Relaxed point defects in Zn2PdO4 (P4122)

Each is one defect in a periodic cell, named by the atoms that it adds and removes. Nearby atoms may have rearranged, and its site needn't be the most stable one. Unless it was free, the lattice is the bulk crystal's, which may come from another functional.

Pd in place of one O atom (O63Pd17Zn32, charge +2), loosely relaxed in r2SCAN:
112
Lattice="6.0241 6.0241 -8.4371 6.0241 -6.0241 -8.4371 -6.0241 6.0241 -8.4371" pbc="T T T"
Zn 4.619 6.014 -23.288
O 5.883 4.473 -23.135
O 4.459 3.18 -21.187
Zn 5.986 4.656 -21.085
O 4.296 6.059 -21.141
O 7.556 3.152 -20.986
O 2.86 4.486 -19.085
O 6.112 1.59 -18.995
Pd 7.487 3.031 -18.996
O 6.105 4.478 -19.038
O 2.875 1.552 -18.885
O 8.875 1.558 -18.882
O 2.891 7.561 -18.896
Zn 4.49 4.506 -17.926
Zn 5.967 1.458 -16.965
O 1.53 2.897 -16.99
O 7.52 2.891 -16.973
O 1.534 8.915 -16.981
O 1.559 0.114 -16.927
O 4.441 0.128 -16.851
O 10.441 0.123 -16.888
O 7.521 0.177 -16.872
Pd 2.988 1.502 -16.887
Pd 9.008 1.512 -16.89
O 1.561 6.141 -16.895
Pd 3.006 7.509 -16.874
O 4.496 2.861 -16.757
O 4.448 6.133 -16.841
Zn -0.011 7.46 -16.847
Zn 1.495 4.512 -15.823
Zn 1.439 10.532 -15.85
Zn 4.365 -0.133 -14.872
O 3.114 1.514 -14.878
O 9.187 1.564 -14.907
O 3.124 7.549 -14.88
O -0.111 1.577 -14.834
Zn -1.423 6.033 -14.758
Zn 4.607 5.99 -14.777
O -0.132 7.623 -14.776
O 9.129 -1.517 -14.656
Pd 4.518 2.98 -14.742
O 5.92 4.397 -14.702
O -0.111 4.458 -14.714
O 3.092 4.508 -14.664
Pd 6.245 1.302 -13.966
Zn 1.485 1.531 -13.703
Zn 1.511 7.551 -13.71
Zn 8.687 1.437 -13.043
O 4.434 -2.899 -12.769
O 4.474 -0.057 -12.755
O -1.608 3.052 -12.774
Pd 2.984 -1.48 -12.667
Pd 8.991 -1.49 -12.654
O 4.463 3.136 -12.75
Pd 2.992 4.543 -12.664
Zn -0.007 4.608 -12.66
O -1.591 5.9 -12.683
O 4.427 5.921 -12.705
O 7.557 -2.902 -12.556
Zn 5.968 -1.494 -12.646
O 1.547 -0.094 -12.613
O 7.528 -0.092 -12.612
O 7.597 3.045 -12.556
Zn 6 4.619 -12.646
O 1.562 5.929 -12.623
O 1.528 3.138 -12.536
Zn 4.508 1.541 -11.569
Zn 4.479 7.533 -11.601
Zn -1.552 7.55 -11.631
Zn -1.379 1.563 -11.41
O 2.882 -1.531 -10.665
O -3.143 4.474 -10.657
O 2.881 4.514 -10.66
Pd 7.496 -3.017 -10.553
O 6.103 -1.588 -10.598
O 0.106 4.445 -10.588
O 6.127 4.434 -10.598
Zn 1.395 6.035 -10.56
O 6.122 -4.458 -10.535
Zn 1.46 -0.011 -10.513
Zn 7.389 -0.033 -10.487
O 6.138 1.569 -10.493
Pd 1.518 3.035 -10.526
Pd 7.509 3.008 -10.541
O 0.198 1.568 -10.424
O 2.91 1.567 -10.417
Zn 4.487 -1.494 -9.489
Zn -1.525 4.49 -9.509
Zn 4.495 4.499 -9.509
Zn 6.006 -4.602 -8.472
O 1.564 2.921 -8.523
O 4.473 -3.123 -8.361
O 1.594 0.107 -8.445
O 4.45 0.119 -8.392
Zn 0.029 1.412 -8.379
Pd 3.019 1.504 -8.417
O -1.549 2.883 -8.337
O 4.477 2.91 -8.315
Zn 1.523 -1.519 -7.36
Zn 1.488 4.535 -7.377
Pd 4.544 -3.004 -6.365
O 3.128 1.555 -6.418
O -0.127 1.575 -6.345
Pd -1.522 2.993 -6.332
Pd 4.509 3.031 -6.315
O -0.164 4.49 -6.297
O 3.142 -1.54 -6.225
O -2.983 4.415 -6.24
Zn 1.513 1.501 -5.272
Pd 3 -1.502 -4.223
O 1.566 -0.129 -4.189
Zn 1.407 -0.005 -2.119

Pd in place of one O atom (O63Pd17Zn32, charge -2, atomic moments summing to 1.9 μB), loosely relaxed in r2SCAN:
112
Lattice="6.0241 6.0241 -8.4371 6.0241 -6.0241 -8.4371 -6.0241 6.0241 -8.4371" pbc="T T T"
Zn 4.568 6.008 -23.248
O 4.524 3.165 -21.23
Pd 3.033 4.544 -21.101
Zn 6.053 4.601 -21.107
O 4.473 5.955 -21.139
O 7.552 3.128 -20.997
Zn 4.437 7.549 -19.997
O 2.91 4.479 -19.099
O 6.133 1.596 -18.963
Pd 7.523 3.025 -18.996
O 6.133 4.454 -19.011
O 8.93 1.558 -18.904
O 2.865 7.548 -18.874
Zn 4.506 4.442 -17.904
O 1.542 2.863 -17.003
O 7.572 2.915 -16.993
O 1.558 8.913 -16.976
O 1.551 0.059 -16.948
O 7.588 0.128 -16.922
O 10.46 0.122 -16.871
Pd 3.004 1.442 -16.851
Zn 5.998 1.472 -16.893
Pd 9.023 1.509 -16.902
O 1.582 6.111 -16.902
O 4.454 6.117 -16.878
Zn 0.026 7.447 -16.878
Pd 3.018 7.498 -16.878
O 4.495 0.074 -16.834
O 4.438 2.855 -16.725
Zn 1.533 4.456 -15.824
Zn 4.851 -0.107 -14.854
O -0.218 1.598 -14.86
O 9.117 1.564 -14.895
O 3.158 7.528 -14.884
O 5.945 1.552 -14.806
O -0.12 4.453 -14.755
Zn -1.407 6.044 -14.788
Zn 4.651 5.978 -14.797
O -0.09 7.608 -14.817
Pd -1.469 9.057 -14.786
O -0.091 10.5 -14.755
O 9.173 -1.519 -14.672
Pd 4.513 2.983 -14.728
O 6.033 4.566 -14.736
O 3.126 4.483 -14.645
Pd 2.789 1.124 -14.345
Zn 7.531 1.509 -13.696
Zn 1.542 7.568 -13.732
Zn 0.688 1.642 -13.208
O -1.512 3.114 -12.784
Pd 3.042 -1.502 -12.656
O 4.51 -0.103 -12.696
O 4.491 3.162 -12.713
Pd -2.994 4.536 -12.666
Zn 6.054 4.61 -12.718
Zn -0.008 4.691 -12.666
O -1.565 5.934 -12.714
O 4.463 5.903 -12.699
O 7.595 -2.88 -12.574
Zn 6.021 -1.466 -12.622
O 7.599 -0.118 -12.61
O 1.437 0.018 -12.607
Pd 3.017 4.552 -12.647
O 1.589 5.955 -12.629
O 7.587 3.126 -12.548
O 1.469 3.23 -12.49
Zn 4.522 1.52 -11.624
Zn -1.511 7.58 -11.636
O -3.105 4.462 -10.664
Pd 7.532 -3.018 -10.571
O 6.132 -1.565 -10.557
O 2.884 -1.528 -10.635
Zn 1.442 0.005 -10.566
O 0.114 1.616 -10.557
O 0.11 4.491 -10.562
O 2.9 4.524 -10.631
O 6.167 4.465 -10.612
Zn 1.418 6.061 -10.558
O -3.156 7.589 -10.647
O 6.151 -4.456 -10.518
Zn 7.427 -0.017 -10.538
O 2.9 1.59 -10.456
O 6.142 1.585 -10.507
Pd 7.525 3.016 -10.547
Pd 1.495 3.067 -10.52
Zn 4.495 -1.5 -9.508
Zn -1.519 4.496 -9.478
Zn 4.552 4.522 -9.521
Zn 6.045 -4.62 -8.472
O 1.611 0.137 -8.526
Zn 0.014 1.397 -8.457
Pd 3.034 1.52 -8.458
O 1.559 2.897 -8.528
O 4.457 -3.116 -8.365
O 4.464 0.131 -8.424
O -1.528 2.856 -8.371
O 4.505 2.915 -8.352
Zn 1.539 -1.473 -7.407
Zn -4.456 4.517 -7.372
Zn 1.567 4.519 -7.41
O 3.152 1.559 -6.451
Pd 4.48 -2.98 -6.371
O -0.053 1.513 -6.405
Pd -1.437 2.955 -6.349
O -0.008 4.364 -6.287
O 3.135 -1.489 -6.23
O -2.827 4.449 -6.242
Zn 1.534 1.516 -5.28
O -1.383 3.021 -4.374
O 1.601 -0.109 -4.192
Zn -1.486 1.5 -3.182
Zn 1.481 0.023 -2.128

Pd in place of one O atom (O63Pd17Zn32, charge +1, atomic moments summing to 0.9 μB), loosely relaxed in r2SCAN:
112
Lattice="6.0241 6.0241 -8.4371 6.0241 -6.0241 -8.4371 -6.0241 6.0241 -8.4371" pbc="T T T"
Zn 4.637 6.016 -23.275
O 4.465 3.167 -21.188
Zn 5.985 4.636 -21.077
O 4.305 6.049 -21.141
O 7.532 3.13 -20.974
O 2.859 4.49 -19.089
O 6.112 1.579 -18.96
Pd 7.482 3.018 -18.979
O 6.104 4.471 -19.028
O 2.872 1.555 -18.894
O 8.878 1.554 -18.874
O 2.891 7.569 -18.904
Zn 4.484 4.502 -17.923
O 1.534 2.907 -16.994
O 7.535 2.886 -16.959
O 1.525 8.921 -16.978
O 1.554 0.112 -16.928
O 10.459 0.122 -16.884
O 7.546 0.161 -16.87
Zn 5.98 1.446 -16.899
Pd 2.989 1.501 -16.892
Pd 9.023 1.507 -16.889
O 1.551 6.148 -16.915
O 4.438 6.141 -16.856
Pd 2.996 7.515 -16.88
O 4.436 0.12 -16.848
O 4.493 2.858 -16.794
Zn 1.498 4.526 -15.812
Zn 1.45 10.536 -15.844
O 3.113 1.512 -14.89
O 9.22 1.552 -14.9
O 3.106 7.561 -14.885
Zn 4.376 -0.107 -14.843
O -0.092 1.584 -14.827
Pd -1.465 3.025 -14.792
Pd 4.54 2.968 -14.778
Zn -1.424 6.037 -14.759
Zn 4.571 5.974 -14.784
O -0.131 7.621 -14.788
O 9.132 -1.523 -14.656
O 5.921 4.418 -14.724
O -0.114 4.472 -14.711
O -0.139 10.49 -14.699
O 3.039 4.593 -14.642
Pd 6.328 1.275 -14.09
Zn 1.513 1.531 -13.698
Zn 1.502 7.537 -13.703
Zn 8.658 1.457 -13.048
O 4.426 -2.907 -12.763
O -1.597 3.063 -12.766
O 4.456 3.141 -12.774
Pd 2.968 -1.496 -12.656
Zn 5.958 -1.476 -12.652
Pd 8.995 -1.496 -12.656
O 4.429 -0.096 -12.729
Zn 0.001 4.617 -12.655
Pd 2.989 4.551 -12.665
Zn 5.998 4.598 -12.671
O -1.577 5.914 -12.682
O 4.432 5.919 -12.694
O 7.551 -2.901 -12.561
O 1.537 -0.102 -12.609
O 7.544 -0.105 -12.63
O 1.558 5.937 -12.594
O 1.527 3.137 -12.533
O 7.614 3.076 -12.545
Zn 4.512 1.539 -11.616
Zn 4.477 7.527 -11.601
Zn -1.534 7.551 -11.613
Zn -1.38 1.553 -11.429
O 2.874 -1.544 -10.655
O -3.14 4.485 -10.651
Pd 7.496 -3.011 -10.556
O 6.101 -1.583 -10.604
O 0.105 4.44 -10.579
O 6.126 4.442 -10.604
O 2.884 4.499 -10.645
O 6.12 -4.45 -10.533
Zn 1.456 -0.014 -10.513
Zn 7.386 -0.026 -10.501
O 6.132 1.578 -10.51
Pd 1.519 3.029 -10.524
Pd 7.508 3.018 -10.538
Zn 1.397 6.028 -10.54
O 0.19 1.565 -10.427
O 2.914 1.561 -10.426
Zn 4.486 -1.496 -9.493
Zn -1.524 4.495 -9.5
Zn 4.497 4.5 -9.512
Zn 6.016 -4.594 -8.466
O 1.558 2.916 -8.519
O 4.482 -3.12 -8.353
O 1.592 0.108 -8.445
O 4.446 0.118 -8.398
Zn 0.019 1.409 -8.38
Zn 6.007 1.437 -8.425
Pd 3.015 1.504 -8.424
O -1.555 2.886 -8.333
O 4.475 2.91 -8.317
Zn 1.522 -1.519 -7.355
Zn 1.484 4.533 -7.364
O 3.122 1.554 -6.421
O -0.146 1.562 -6.345
Pd -1.53 2.992 -6.329
Pd 4.508 3.026 -6.316
O -0.167 4.476 -6.29
O 3.146 -1.541 -6.221
O -2.981 4.421 -6.229
Zn 1.497 1.5 -5.277
Pd 3.01 -1.487 -4.218
O 1.565 -0.127 -4.19
Zn 1.4 0.001 -2.123

Pd in place of one O atom (O63Pd17Zn32, charge -1, atomic moments summing to 1 μB), loosely relaxed in r2SCAN:
112
Lattice="6.0241 6.0241 -8.4371 6.0241 -6.0241 -8.4371 -6.0241 6.0241 -8.4371" pbc="T T T"
Zn 4.568 6.006 -23.247
O 4.52 3.158 -21.226
Pd 3.031 4.537 -21.1
Zn 6.055 4.601 -21.111
O 4.469 5.946 -21.143
O 7.562 3.132 -20.999
Zn 4.426 7.542 -20.01
O 2.91 4.475 -19.098
O 2.882 1.552 -19.026
O 6.135 1.597 -18.968
Pd 7.526 3.03 -19
O 6.138 4.459 -19.019
O 8.933 1.561 -18.899
O 2.865 7.543 -18.872
Zn 4.511 4.451 -17.912
O 1.545 2.861 -16.985
O 7.569 2.915 -16.996
O 1.558 8.906 -16.976
O 1.557 0.062 -16.914
O 7.591 0.129 -16.921
O 10.46 0.125 -16.866
Pd 3.003 1.451 -16.851
Zn 6.006 1.468 -16.905
Pd 9.025 1.513 -16.896
O 1.584 6.112 -16.894
O 4.457 6.118 -16.875
Zn 0.022 7.444 -16.877
Pd 3.018 7.499 -16.878
O 4.483 0.086 -16.836
O 4.443 2.861 -16.719
Zn 1.529 4.463 -15.814
Zn 4.853 -0.118 -14.864
O -0.225 1.605 -14.851
O 9.116 1.565 -14.892
O 3.165 7.537 -14.882
O 5.94 1.56 -14.811
Zn -1.418 6.045 -14.791
Zn 4.649 5.987 -14.797
O -0.098 7.61 -14.813
Pd -1.477 9.049 -14.785
O -0.101 10.486 -14.754
O 9.176 -1.531 -14.671
Pd 4.541 2.999 -14.732
O -0.131 4.453 -14.749
O 6.005 4.525 -14.732
O 3.14 4.475 -14.646
Pd 2.852 1.209 -14.337
Zn 7.532 1.506 -13.693
Zn 1.542 7.571 -13.731
Zn 0.689 1.648 -13.204
O -1.532 3.122 -12.788
Pd 3.049 -1.505 -12.665
O 4.501 -0.091 -12.714
O 1.454 0.02 -12.657
O 4.494 3.158 -12.717
Zn 6.052 4.609 -12.69
Zn -0.013 4.705 -12.664
O -1.582 5.934 -12.716
O 4.461 5.899 -12.699
O 7.595 -2.89 -12.558
Zn 6.019 -1.468 -12.621
O 7.594 -0.124 -12.613
Pd 3.021 4.553 -12.649
O 1.597 5.953 -12.634
O 7.586 3.127 -12.548
O 1.48 3.24 -12.502
Zn 4.529 1.516 -11.611
Zn -1.513 7.576 -11.633
O -3.107 4.462 -10.665
Pd 7.537 -3.024 -10.557
O 6.136 -1.577 -10.558
O 2.883 -1.522 -10.642
Zn 1.448 0.008 -10.587
O 0.12 1.619 -10.59
O 0.111 4.496 -10.568
O 2.903 4.53 -10.637
O 6.168 4.46 -10.599
Zn 1.422 6.065 -10.56
O 6.159 -4.465 -10.509
Zn 7.43 -0.022 -10.536
O 2.899 1.589 -10.46
O 6.147 1.58 -10.505
Pd 7.528 3.012 -10.544
Pd 1.499 3.071 -10.531
Zn 4.493 -1.498 -9.511
Zn -1.519 4.498 -9.484
Zn 4.551 4.523 -9.513
Zn 6.041 -4.617 -8.462
O 1.597 0.138 -8.53
Zn 0.007 1.403 -8.478
Pd 3.026 1.518 -8.459
O 1.553 2.897 -8.542
O 4.457 -3.112 -8.361
O 4.456 0.131 -8.424
O -1.525 2.858 -8.374
O 4.497 2.911 -8.35
Zn 1.524 -1.476 -7.418
Zn -4.459 4.496 -7.359
Zn 1.572 4.515 -7.417
O 3.143 1.56 -6.452
Pd 4.469 -2.978 -6.371
O -0.059 1.521 -6.41
Pd -1.434 2.954 -6.351
O -2.811 4.431 -6.251
O -0.009 4.352 -6.291
O 3.118 -1.489 -6.233
Zn 1.531 1.519 -5.278
O -1.374 3.014 -4.379
Pd 3.02 -1.487 -4.231
O 1.597 -0.109 -4.187
Zn -1.479 1.499 -3.176
Zn 1.48 0.008 -2.108

Pd in place of one Zn atom (O64Pd17Zn31, charge +2), loosely relaxed in r2SCAN:
112
Lattice="6.0241 6.0241 -8.4371 6.0241 -6.0241 -8.4371 -6.0241 6.0241 -8.4371" pbc="T T T"
Zn 4.553 6.007 -23.136
O 4.473 3.126 -21.198
Zn 6.017 4.587 -21.074
O 4.445 5.912 -21.099
O 7.564 3.125 -20.981
Zn 4.504 7.542 -20.012
O 2.882 4.46 -19.089
Pd 7.514 3.007 -18.984
O 6.138 4.443 -19.005
O 2.883 1.536 -18.877
O 8.913 1.538 -18.875
O 6.135 1.569 -18.939
O 2.888 7.566 -18.874
Zn 4.511 4.516 -17.925
O 1.491 2.884 -16.954
O 7.585 2.877 -16.976
O 1.549 8.933 -16.983
O 7.627 0.113 -16.908
O 1.498 0.159 -16.904
Zn 6.025 1.408 -16.876
Pd 0.004 1.487 -16.875
Pd 3.017 1.495 -16.875
Pd 9.031 1.497 -16.876
O 1.575 6.132 -16.916
Pd 3.011 7.519 -16.873
O 4.424 0.113 -16.845
O 10.552 0.162 -16.848
O 4.464 2.876 -16.776
O 4.444 6.138 -16.843
Zn 1.51 4.575 -15.763
Zn 1.482 10.491 -15.78
O 3.137 1.538 -14.876
O 9.168 1.536 -14.874
O -0.089 1.559 -14.863
O 3.132 7.565 -14.871
Zn 4.61 -0.003 -14.759
O 5.916 1.57 -14.813
Pd -1.498 3.016 -14.755
Pd 4.536 3.007 -14.769
Zn -1.412 6.038 -14.758
Zn 4.61 6.024 -14.77
O -0.108 7.61 -14.806
Pd -1.498 9.037 -14.764
O 3.12 -1.54 -14.666
O 9.144 -1.546 -14.659
O -0.12 4.448 -14.712
O 5.913 4.442 -14.745
O 3.139 4.477 -14.659
O -0.139 10.495 -14.717
Zn 1.578 1.505 -13.679
Zn 7.535 1.511 -13.706
Zn 1.517 7.537 -13.708
O 4.481 -2.896 -12.76
O -1.542 3.121 -12.772
O 4.488 3.126 -12.77
Pd 3.005 -1.497 -12.658
Pd 9.033 -1.496 -12.654
Zn 6.021 -1.411 -12.677
O 4.44 -0.115 -12.694
Pd -3.006 4.528 -12.66
Pd 3.022 4.527 -12.655
Zn 6.034 4.588 -12.677
O -1.572 5.908 -12.693
O 4.463 5.905 -12.694
O 1.564 -0.12 -12.621
O 7.599 -0.116 -12.621
O 1.548 3.128 -12.554
O 7.578 3.126 -12.553
Zn 0.007 4.613 -12.639
O 1.588 5.909 -12.622
O 7.57 -2.904 -12.541
Zn 4.51 1.512 -11.608
Zn -1.508 7.535 -11.608
Zn 4.448 7.53 -11.636
O 2.889 -1.549 -10.655
O -3.118 4.477 -10.655
Pd 7.524 -3.008 -10.558
O 6.146 -1.576 -10.602
Zn 7.438 0.015 -10.556
O 0.122 4.449 -10.575
O 2.907 4.484 -10.649
O 6.166 4.473 -10.595
Zn 1.418 6.021 -10.556
O 6.115 -4.465 -10.45
Zn 1.417 -0.001 -10.544
O 0.119 1.58 -10.512
O 6.134 1.587 -10.508
Pd 1.503 3.01 -10.546
Pd 7.524 3.013 -10.549
O 2.895 1.539 -10.444
Zn 4.517 -1.449 -9.55
Zn -1.503 4.496 -9.493
Zn 4.543 4.467 -9.534
O 1.583 0.113 -8.471
O 1.55 2.892 -8.548
O 4.537 -3.142 -8.36
O 4.452 0.108 -8.399
Zn 0.002 1.424 -8.439
Zn 6.025 1.43 -8.439
Pd 3.016 1.495 -8.442
O -1.548 2.893 -8.33
O 4.478 2.908 -8.331
Zn 1.515 -1.508 -7.389
Zn 1.506 4.495 -7.386
O 3.138 1.542 -6.44
O -0.117 1.581 -6.365
Pd -1.5 3.011 -6.331
O -0.118 4.449 -6.303
O 3.145 -1.563 -6.225
Zn 1.522 1.519 -5.302
O 1.582 -0.112 -4.216
Zn 1.474 -0.016 -2.179

Pd in place of one Zn atom (O64Pd17Zn31, charge +1, atomic moments summing to 1 μB), loosely relaxed in r2SCAN:
112
Lattice="6.0241 6.0241 -8.4371 6.0241 -6.0241 -8.4371 -6.0241 6.0241 -8.4371" pbc="T T T"
Zn 4.546 5.994 -23.191
O 4.475 3.125 -21.206
Zn 6.017 4.595 -21.096
O 4.442 5.912 -21.132
O 7.565 3.128 -20.989
Zn 4.501 7.532 -20.032
O 2.898 4.479 -19.098
O 6.133 1.573 -18.951
Pd 1.517 3.025 -18.977
Pd 7.511 3.01 -18.986
O 6.133 4.448 -19.025
O 2.909 1.549 -18.88
O 8.9 1.532 -18.877
O 2.892 7.572 -18.875
Zn 4.515 4.517 -17.924
O 7.56 2.897 -16.983
O 1.641 2.97 -16.973
O 1.553 8.936 -16.979
O 7.577 0.103 -16.913
O 1.569 0.159 -16.895
Zn 6.021 1.42 -16.876
Pd 0.001 1.482 -16.869
Pd 3.046 1.513 -16.875
Pd 8.999 1.478 -16.877
O 1.577 6.153 -16.913
Pd 3.016 7.526 -16.872
O 4.447 0.105 -16.835
O 10.4 0.069 -16.834
O 4.506 2.897 -16.765
O 4.447 6.14 -16.84
Zn 1.536 4.566 -15.788
Zn 1.502 10.522 -15.798
O -0.106 1.546 -14.85
O 9.142 1.538 -14.871
O 3.15 1.551 -14.873
O 3.134 7.567 -14.87
Zn 4.616 -0.002 -14.758
O 5.918 1.575 -14.799
Pd 4.547 3.019 -14.759
Zn -1.408 6.026 -14.768
Zn 4.615 6.03 -14.762
O -0.108 7.603 -14.805
Pd -1.499 9.031 -14.769
O 9.131 -1.566 -14.663
O 3.129 -1.541 -14.661
O -0.114 4.438 -14.738
O 3.151 4.491 -14.653
O 5.923 4.456 -14.724
O -0.131 10.484 -14.734
Zn 1.563 1.505 -13.703
Zn 7.533 1.51 -13.695
Zn 1.518 7.539 -13.71
O 4.48 -2.902 -12.75
O -1.543 3.119 -12.777
O 4.489 3.132 -12.759
Pd 3.009 -1.498 -12.658
Pd 9.033 -1.499 -12.663
Zn 6.022 -1.424 -12.654
O 4.446 -0.117 -12.688
Pd -3.007 4.527 -12.657
Pd 3.018 4.528 -12.654
Zn 0.008 4.6 -12.665
Zn 6.033 4.599 -12.653
O -1.568 5.904 -12.7
O 4.46 5.911 -12.681
O 1.57 -0.118 -12.63
O 7.597 -0.119 -12.615
O 1.548 3.123 -12.564
O 1.581 5.907 -12.629
O 7.566 -2.905 -12.541
O 7.574 3.129 -12.546
Zn 4.51 1.512 -11.605
Zn -1.505 7.534 -11.619
Zn 4.469 7.53 -11.602
O 2.886 -1.545 -10.656
O -3.114 4.479 -10.652
O 2.888 4.474 -10.657
O 6.148 -1.574 -10.578
Zn 1.413 -0.002 -10.551
Pd 1.495 3.004 -10.556
O 0.112 4.44 -10.595
O 6.156 4.47 -10.574
Zn 1.406 6.017 -10.559
Zn 7.441 0.012 -10.548
O 0.109 1.571 -10.519
O 6.137 1.587 -10.511
Pd 7.524 3.018 -10.545
O 6.138 -4.454 -10.445
O 2.891 1.536 -10.447
Zn 4.506 -1.481 -9.523
Zn -1.498 4.504 -9.488
Zn 4.509 4.475 -9.52
O 1.544 2.888 -8.555
O 1.574 0.111 -8.476
O 4.465 -3.146 -8.359
O 4.449 0.108 -8.403
Zn 0 1.422 -8.441
Zn 6.025 1.43 -8.441
Pd 3.011 1.488 -8.444
O -1.539 2.899 -8.324
O 4.477 2.888 -8.336
Zn 1.512 -1.51 -7.391
Zn 1.499 4.494 -7.392
O 3.136 1.534 -6.441
O -0.109 1.579 -6.361
Pd 4.518 -3.017 -6.332
Pd -1.495 3.011 -6.323
O -0.114 4.446 -6.286
O 3.137 -1.559 -6.224
Zn 1.527 1.517 -5.287
O 1.587 -0.108 -4.188
Zn 1.472 -0.01 -2.132
